Relaxed surfaces of PbMg13In2Ag4Te20 (I-4)

Miller indices refer to the conventional cell with roughly a = 14.4 Å, c = 12.9 Å. A slab's termination, or an adsorbate's site, needn't be the most stable one. Unless it was free, the lattice is the bulk crystal's, which may come from another functional.

A (310) slab (12 Ag, 6 In, 39 Mg, 3 Pb and 60 Te atoms), relaxed in r2SCAN+rVV10 with the first 40 atoms held:
120
Lattice="12.8848 0 0 -6.4424 22.8051 0 0 0 25.9627" pbc="T T F"
Te 8.086 0.022 11.771
Mg 3.24 2.275 11.81
Te 1.607 18.234 11.829
Mg -3.285 20.525 11.814
Te 1.603 0.021 11.876
Mg 9.728 2.339 11.873
Te 1.609 4.547 11.867
Te 8.045 4.557 11.86
In 3.221 6.842 11.872
In 9.664 6.842 11.872
Te 1.609 9.136 11.877
Te 8.045 9.127 11.883
Mg -3.157 11.345 11.871
Mg 3.24 11.408 11.933
Te 1.603 13.662 11.868
Mg -3.24 16.025 11.866
Mg 3.157 15.963 11.93
Te -4.835 18.254 11.915
Mg 3.202 20.463 11.878
Te 8.086 13.661 11.973
Ag -0.055 9.146 14.113
Te -1.607 11.445 14.142
Mg -0.006 13.683 14.146
Te -1.609 15.969 14.138
Te 4.84 15.975 14.148
Ag 0.055 18.205 14.128
Te -1.643 20.424 14.13
Te 4.84 20.528 14.132
Mg 0 0 14.152
Pb 6.442 0 14.152
Te 11.282 2.277 14.173
Te 4.799 2.381 14.175
Mg 0.006 4.555 14.153
Ag 6.497 4.6 14.177
Te -1.602 6.83 14.157
Te 4.833 6.836 14.167
Mg 6.437 9.122 14.159
Te 4.835 11.36 14.163
Ag 6.388 13.659 14.192
Mg 6.448 18.25 14.152
Te 7.989 0.04 6.929
Te 1.455 4.506 6.856
Te 7.936 9.084 6.851
Te -4.904 18.263 6.857
Te 7.849 4.563 7.162
Te 1.418 9.066 7.17
Te 1.535 13.722 7.191
Te 7.918 13.674 7.152
Te 1.467 18.323 7.174
Te -5.001 22.797 7.227
Mg 2.66 6.708 7.843
Mg 9.147 6.876 7.844
Mg 9.167 11.243 7.834
Mg 9.2 2.338 7.929
Mg 2.751 2.407 7.908
Mg 2.714 11.34 7.858
Mg -3.711 16.019 7.889
Mg 2.788 16.004 7.939
In -3.735 20.474 7.947
In 2.752 20.654 7.953
Ag 6.636 0.077 9.361
Ag 0.315 4.555 9.365
Ag 6.822 9.008 9.358
Ag 6.88 18.294 9.403
Mg 6.42 4.582 9.528
Mg -0.003 9.058 9.538
Mg 0.035 13.657 9.527
Mg 12.817 0.057 9.607
Te 4.881 2.262 9.599
Te 11.325 2.35 9.617
Te -1.586 6.761 9.59
Te 4.836 6.91 9.57
Te 4.832 11.111 9.625
Te -1.594 11.386 9.575
Pb 6.32 13.642 9.631
Te -1.594 15.959 9.603
Mg -0.009 18.253 9.583
Te 4.912 20.443 9.641
Te -1.556 20.595 9.617
Te 4.884 16.223 9.687
Te 1.779 9.147 16.236
Te 1.757 4.482 16.262
Te 1.684 13.705 16.35
Mg 9.603 6.755 16.403
Te 8.115 9.129 16.396
Mg -3.19 11.447 16.401
Te 8.082 13.707 16.414
Te -4.788 18.313 16.38
Te 1.646 18.273 16.393
Te -4.845 22.77 16.417
Mg 9.752 2.343 16.548
Te 8.047 4.516 16.477
Mg 3.285 6.741 16.537
Mg 3.37 11.5 16.525
In -3.188 16.015 16.489
In 3.29 16.016 16.511
Mg 3.397 20.44 16.542
Te 1.729 22.755 16.466
Mg 3.282 2.181 16.634
Mg -3.127 20.579 16.61
Ag -0.393 4.29 17.903
Pb -0.434 9.074 18.02
Ag -0.465 13.759 18.01
Ag 5.917 18.382 18.05
Ag 5.952 0.101 18.056
Mg 5.946 4.471 18.221
Mg 6.013 9.117 18.172
Mg 5.986 13.745 18.184
Mg -0.434 18.29 18.187
Mg 12.415 0.035 18.256
Te -1.618 6.608 18.69
Te -1.708 11.48 18.801
Te 4.72 6.843 18.869
Te 4.76 11.423 18.892
Te -1.781 15.982 18.865
Te 4.699 16.036 18.874
Te -1.68 20.565 18.903
Te 4.624 20.602 18.948
Te 4.615 2.254 18.998
Te 11.046 2.279 18.955

A (101) slab (8 Ag, 4 In, 26 Mg, 2 Pb and 40 Te atoms), relaxed in r2SCAN+rVV10 with the first 44 atoms held:
80
Lattice="12.0631 0 0 -3.4406 11.5621 0 0 0 33.3886" pbc="T T F"
Te 8.605 10.661 11.555
Mg 9.474 0.156 11.704
Te -0.875 6.935 12.022
Mg 8.606 7.968 12.272
Te 1.736 3.258 12.514
Mg -0.82 4.228 12.724
Te 0.853 11.074 12.995
Ag 1.717 0.563 13.169
Te 3.448 7.336 13.463
In 0.85 8.363 13.71
Te 6.008 3.593 13.938
Mg 3.434 4.638 14.183
Te 5.12 11.365 14.371
Mg 5.981 0.92 14.726
Te 7.768 7.706 14.88
Ag 5.189 8.688 15.169
Te 10.328 4.104 15.403
Mg 7.661 5.058 15.621
Te 0.946 0.261 15.838
Pb 10.322 1.299 16.113
Te -0.027 8.105 16.362
Mg -2.637 9.089 16.57
Te 2.57 4.38 16.819
Ag 0.009 5.428 17.138
Te 5.128 0.619 17.314
Mg 2.621 1.712 17.615
Te 4.281 8.503 17.796
Mg 1.7 9.526 18.034
Te 6.887 4.775 18.28
In 4.29 5.797 18.515
Te 9.39 1.027 18.839
Ag 6.805 2.078 18.974
Te 8.621 8.877 19.229
Mg 6.028 9.83 19.511
Te -0.911 5.173 19.742
Mg 8.603 6.186 19.962
Te 1.689 1.427 20.215
Mg 11.197 2.52 20.432
Te 0.844 9.289 20.678
Mg -1.741 10.295 20.917
Te 3.423 5.529 21.164
Mg 0.851 6.586 21.313
Te 6.006 1.803 21.631
Mg 3.424 2.837 21.881
Te 8.036 9.39 6.967
Te -1.58 5.565 7.37
Te 1.006 1.879 8.006
Mg 8.442 7.029 8.303
Ag 5.982 9.884 8.502
Te 0.041 9.663 8.698
Mg 10.891 3.331 8.785
In -2.508 10.783 8.865
Ag -0.198 6.966 9.314
Te 5.332 2.332 9.396
Mg 2.755 3.08 9.793
Te 2.314 5.836 9.766
Mg 1.59 11.324 10.268
Te 4.156 10.203 10.354
Te 6.925 6.488 10.582
Mg 4.304 7.482 10.797
Te 9.469 2.85 11.1
Mg 6.783 3.741 11.222
Te 5.132 9.515 22.094
Mg 2.621 10.649 22.427
Te 7.595 5.927 22.551
Te 10.267 2.205 23.058
Ag 4.924 6.85 23.112
Mg 6.964 11.072 23.252
In 7.628 3.219 23.453
Mg 9.652 7.273 23.678
Te -2.559 10.061 23.66
Ag 0.224 3.736 24.005
Te 0.123 6.439 24.016
Mg 3.057 0.005 24.606
Te 2.663 2.694 24.581
Te 2.036 10.574 25.141
Mg 4.717 4.371 25.486
Te 4.426 7.041 25.787
Te 7.056 3.166 26.086
Pb 1.641 7.827 26.26

A (111) slab (12 Ag, 6 In, 39 Mg, 3 Pb and 60 Te atoms), relaxed in r2SCAN+rVV10 with the first 44 atoms held:
120
Lattice="19.3403 0 0 8.5841 17.3309 0 0 0 26.2576" pbc="T T F"
Mg 4.3 7.464 11.021
Ag 18.202 16.152 11.051
Te 13.431 4.753 11.221
Te 8.056 13.413 11.208
In 12.902 2.006 11.42
In 7.524 10.671 11.42
Te 16.668 7.937 11.641
Te 11.342 16.524 11.58
Mg 16.119 5.209 11.826
Ag 10.736 13.811 11.857
Te 5.916 2.495 12.019
Te 19.925 11.136 12.119
Mg 19.369 8.358 12.182
Mg 14.051 17.093 12.221
Te 9.141 5.634 12.4
Te 23.097 14.375 12.444
Mg 8.604 2.943 12.612
Ag 22.626 11.646 12.621
Te 17.652 0.182 12.761
Te 12.375 8.857 12.81
Mg 11.769 6.143 12.99
Mg 25.76 14.726 13.039
Te 20.944 3.514 13.219
Te 15.564 12.067 13.208
Pb 1.086 0.674 13.419
Mg 15.048 9.34 13.419
Te 4.851 6.594 13.617
Te 18.82 15.271 13.62
Mg 4.34 3.855 13.872
Mg 18.213 12.565 13.879
Te 13.451 1.144 14.031
Te 8.06 9.813 14.031
Ag 7.544 7.078 14.149
Mg 21.5 15.741 14.219
Te 16.634 4.355 14.39
Te 11.321 12.995 14.443
Mg 10.753 10.304 14.538
Mg 16.132 1.671 14.632
Te 19.876 7.537 14.808
Te 14.502 16.193 14.816
Ag 19.288 4.823 15.049
Mg 13.97 13.465 15.02
Te 9.142 2.083 15.207
Te 23.101 10.754 15.219
Te 17.517 7.749 6.981
Te 12.319 16.231 7.157
Te 7.038 2.342 7.466
Te 20.912 10.717 7.592
Te 23.974 14.032 7.89
Te 10.246 5.521 7.975
Te 13.315 8.695 8.145
Mg 14.677 17.294 8.129
Te 27.378 17.058 8.158
Ag 19.858 8.337 8.399
Te 2.697 2.997 8.592
Te 16.563 11.609 8.617
Mg 9.338 3.093 8.7
Mg 23.234 11.625 8.779
Mg 1.988 0.394 8.912
In 18.234 6.052 8.885
Mg 15.905 8.897 9.025
Mg 26.343 14.732 8.991
Ag 12.61 6.298 9.139
Te 19.747 14.931 9.139
Te 5.816 6.226 9.158
Mg 5.317 3.547 9.354
Te 8.963 9.398 9.447
Pb 19.265 12.16 9.423
Te 14.357 0.729 9.456
In 12.6 14.839 9.459
Mg 8.459 6.647 9.836
Mg 22.475 15.336 9.847
Te 17.717 3.681 10.024
Ag 17.025 0.527 10.057
Te 12.424 12.223 10.122
Mg 11.61 9.386 10.154
Te 15.423 15.622 10.278
Mg 20.506 4.008 10.539
Te 20.895 6.848 10.476
Mg 15.098 12.793 10.597
Te 10.18 1.526 10.821
Te 24.155 10.176 10.888
Te 12.444 5.018 15.399
In 22.601 7.997 15.436
In 17.175 16.696 15.456
Te 7.117 14.024 15.703
Mg 6.533 11.257 15.914
Ag 4.099 0.488 16.014
Te 15.603 8.508 16.012
Ag 11.894 2.317 16.105
Mg 18.204 9.197 16.106
Mg 15.006 5.713 16.178
Mg 7.374 3.822 16.401
Mg 21.305 12.4 16.377
Mg 9.921 14.291 16.407
Te 10.073 17.147 16.364
Te 4.76 3.081 16.533
Te 18.639 11.823 16.597
Te 8.421 6.231 16.798
Mg 24.645 15.745 16.756
Te 21.978 15.013 16.944
Te 11.256 9.015 17.064
Mg 19.194 1.895 17.177
Mg 13.676 10.076 17.179
Te 16.505 1.05 17.368
Mg 2.926 4.848 17.539
Ag 16.836 13.64 17.575
Mg 6.61 7.983 17.759
Te 14.079 12.724 17.773
Te 19.637 4.42 17.858
Mg 20.043 16.858 17.863
Pb 11.625 6.026 18.025
Te 3.847 7.398 18.084
Ag 9.834 11.19 18.099
Mg 14.374 2.839 18.2
Te 17.405 16.187 18.177
Te 7.184 10.561 18.463
Te 11.407 13.336 18.668
Te 11.938 1.94 18.859
Te 14.728 5.428 18.867

A (301) slab (12 Ag, 6 In, 39 Mg, 3 Pb and 60 Te atoms), relaxed in r2SCAN+rVV10 with the first 44 atoms held:
120
Lattice="14.4232 0 0 -7.2116 20.6288 0 0 0 27.8283" pbc="T T F"
In 7.212 20.132 11.489
Te 2.175 1.269 11.61
Mg 11.533 3.019 11.714
Te -0.733 4.779 11.83
Mg 8.714 6.57 11.945
Te 10.814 8.327 12.091
Ag 5.734 10.131 12.173
Te 7.945 11.823 12.279
Mg 2.939 13.538 12.43
Te 5.047 15.356 12.488
Pb 0 17.114 12.615
Te 2.252 18.924 12.766
Mg 4.313 0.011 12.903
Te 6.472 1.772 12.94
Ag 1.478 3.57 13.018
Te 3.65 5.289 13.183
Mg -1.423 7.093 13.217
Te 0.74 8.824 13.41
Mg 10.102 10.569 13.519
Te -2.153 12.321 13.614
In 7.212 14.096 13.741
Te -5.047 15.869 13.862
Ag 4.357 17.579 14.018
Te 6.481 19.382 14.09
Mg 8.635 0.591 14.22
Te 10.821 2.261 14.262
Mg 5.771 4.037 14.409
Te 7.942 5.79 14.518
Mg 2.898 7.517 14.592
Te 5.036 9.315 14.745
Mg 0 11.078 14.867
Te 2.153 12.838 15
Mg -2.939 14.533 15.097
Te -0.774 16.362 15.299
Mg -5.771 18.13 15.321
Te -3.65 19.879 15.428
Mg 12.921 1.029 15.523
Te 0.774 2.715 15.584
Ag 10.067 4.474 15.754
Te 12.171 6.311 15.819
In 7.212 8.06 15.993
Te 9.387 9.826 16.114
Mg 4.321 11.576 16.219
Te 6.478 13.336 16.334
Te -0.328 17.262 7.152
Te 3.734 0.052 7.326
Te 1.044 3.548 7.485
Te -1.755 7.036 7.925
Te 9.598 10.538 8.061
Pb 8.543 7.907 8.34
Mg -1.069 19.701 8.284
Te 6.6 13.9 8.369
Te 3.773 17.537 8.424
Te 8.321 0.629 8.721
Ag -0.676 2.029 8.714
Mg 3.221 2.367 8.781
Te 5.341 4.039 9.028
Ag 1.446 16.321 9.019
In 0.432 5.693 9.109
Te 2.502 7.479 9.34
Te -0.608 10.867 9.266
Mg -1.582 16.212 9.26
Ag -2.811 9.174 9.396
Mg 8.799 12.731 9.509
Mg -4.454 19.696 9.58
Mg 5.698 16.114 9.729
Te -3.495 14.423 9.876
Te 7.892 17.921 9.95
Mg 2.739 19.51 10.007
Mg 11.639 6.127 10.236
Te 12.182 0.694 10.341
Mg 7.23 2.56 10.274
Te 9.501 4.413 10.41
Mg 5.646 12.687 10.516
Mg 4.536 6.076 10.63
Te 6.675 7.968 10.689
Mg 1.259 9.502 10.71
Mg -1.527 12.806 10.913
Te 3.458 11.263 11.042
Te 0.708 14.597 11.017
Te -2.202 18.597 11.019
Ag -4.373 16.699 11.266
Mg 1.439 15.099 16.429
Te 3.531 16.885 16.508
Te 0.725 20.118 16.76
Ag -1.699 18.482 16.862
Mg 2.706 1.34 17.021
Te 4.791 3.273 16.958
Te 2.255 6.938 17.272
Mg -2.888 8.534 17.39
In 7.121 1.991 17.467
Pb -0.161 4.989 17.534
Te -0.66 10.325 17.519
Ag 8.495 11.968 17.707
Te -3.777 14.019 17.722
Ag 4.686 5.868 17.806
Mg 5.608 15.657 17.794
Te 7.899 17.318 17.917
Mg 3.064 19.116 18.033
Mg 1.887 9.454 18.13
Mg -1.435 12.838 18.236
Te 12.33 0.398 18.277
Mg -3.826 16.733 18.266
Te 9.041 3.662 18.384
Te 6.831 7.256 18.696
Mg -6.824 19.879 18.843
Te 3.97 11.044 18.981
Mg 11.561 2.948 19.069
Mg 6.559 9.96 19.148
Te 0.727 14.246 19.068
Mg 9.513 6.278 19.34
Ag 3.431 13.675 19.491
Te 2.627 0.422 19.624
In -0.002 16.918 19.577
Te -2.279 18.598 19.598
Te 12.111 5.377 20.095
Te 10.553 8.754 20.08
Te 8.821 10.974 20.285
Te 4.587 15.862 20.511
Te 2.577 17.821 20.535
